Relaxed surfaces of YNi2Si (Pnma)

Miller indices refer to the conventional cell with roughly a = 7.0 Å, b = 6.3 Å, c = 5.4 Å. A slab's termination, or an adsorbate's site, needn't be the most stable one. Unless it was free, the lattice is the bulk crystal's, which may come from another functional.

A (101) slab with O added as an adsorbate (16 Ni, 1 O, 8 Si and 8 Y atoms), relaxed in RPBE with the first 16 atoms held:
33
Lattice="6.4491 0 0 0 8.9899 0 0 0 22.9609" pbc="T T F"
Y 4.837 7.168 6.505
Y 1.612 2.961 6.738
Si 1.612 5.869 7.048
Ni 3.629 0.851 7.125
Ni 6.045 0.851 7.125
Si 4.837 2.819 7.727
Ni 3.593 4.855 7.815
Ni 6.081 4.855 7.815
Si 1.612 0.328 8.028
Ni 0.352 7.376 8.388
Ni 2.873 7.376 8.388
Ni 0.39 2.363 9.147
Ni 2.835 2.363 9.147
Si 4.837 6.387 9.271
Y 4.837 0.328 9.51
Y 1.612 5.166 9.872
Y 4.911 3.827 10.633
Y 1.626 8.673 10.954
Si 1.516 2.594 11.219
Ni 3.586 6.63 11.312
Ni 6.032 6.689 11.285
Ni 3.576 1.671 11.855
Ni 6.084 1.585 12.158
Ni 2.811 4.203 12.436
Si 4.721 8.682 12.426
Si 1.502 6.148 12.739
Ni 0.321 4.057 12.801
Ni 0.338 8.167 13.307
Ni 2.739 8.07 13.363
Si 4.732 3.009 13.459
Y 4.834 6.047 13.696
Y 2.023 1.923 14.12
O 3.928 2.65 14.888

A (101) slab with O added as an adsorbate (16 Ni, 1 O, 8 Si and 8 Y atoms), relaxed in RPBE with the first 16 atoms held:
33
Lattice="6.4491 0 0 0 8.9899 0 0 0 22.9609" pbc="T T F"
Y 4.837 7.168 6.505
Y 1.612 2.961 6.738
Si 1.612 5.869 7.048
Ni 3.629 0.851 7.125
Ni 6.045 0.851 7.125
Si 4.837 2.819 7.727
Ni 3.593 4.855 7.815
Ni 6.081 4.855 7.815
Si 1.612 0.328 8.028
Ni 0.352 7.376 8.388
Ni 2.873 7.376 8.388
Ni 0.39 2.363 9.147
Ni 2.835 2.363 9.147
Si 4.837 6.387 9.271
Y 4.837 0.328 9.51
Y 1.612 5.166 9.872
Y 4.837 3.831 10.585
Y 1.612 8.665 10.946
Si 1.612 2.586 11.195
Ni 3.6 6.675 11.349
Ni 6.073 6.675 11.349
Ni 3.591 1.621 12.023
Ni 6.082 1.621 12.023
Si 4.837 8.616 12.404
Ni 0.357 4.146 12.594
Ni 2.868 4.146 12.594
Si 1.612 6.154 12.668
Si 4.837 3.098 13.414
Ni 0.388 8.099 13.435
Ni 2.836 8.099 13.435
Y 4.837 5.999 13.713
Y 1.612 1.933 14.059
O 1.612 8.93 14.646

A (101) slab (16 Ni, 8 Si and 8 Y atoms), relaxed in RPBE with the first 16 atoms held:
32
Lattice="6.4491 0 0 0 8.9899 0 0 0 22.9609" pbc="T T F"
Y 4.837 7.168 6.505
Y 1.612 2.961 6.738
Si 1.612 5.869 7.048
Ni 3.629 0.851 7.125
Ni 6.045 0.851 7.125
Si 4.837 2.819 7.727
Ni 3.593 4.855 7.815
Ni 6.081 4.855 7.815
Si 1.612 0.328 8.028
Ni 0.352 7.376 8.388
Ni 2.873 7.376 8.388
Ni 0.39 2.363 9.147
Ni 2.835 2.363 9.147
Si 4.837 6.387 9.271
Y 4.837 0.328 9.51
Y 1.612 5.166 9.872
Y 4.835 3.825 10.59
Y 1.608 8.662 10.951
Si 1.613 2.602 11.192
Ni 3.613 6.632 11.312
Ni 6.06 6.629 11.315
Ni 3.576 1.615 12.076
Ni 6.096 1.615 12.072
Si 4.838 8.66 12.429
Ni 0.37 4.135 12.648
Ni 2.857 4.137 12.648
Si 1.614 6.173 12.734
Ni 0.403 8.138 13.336
Ni 2.82 8.142 13.336
Si 4.837 3.122 13.416
Y 4.835 6.032 13.725
Y 1.611 1.824 13.957
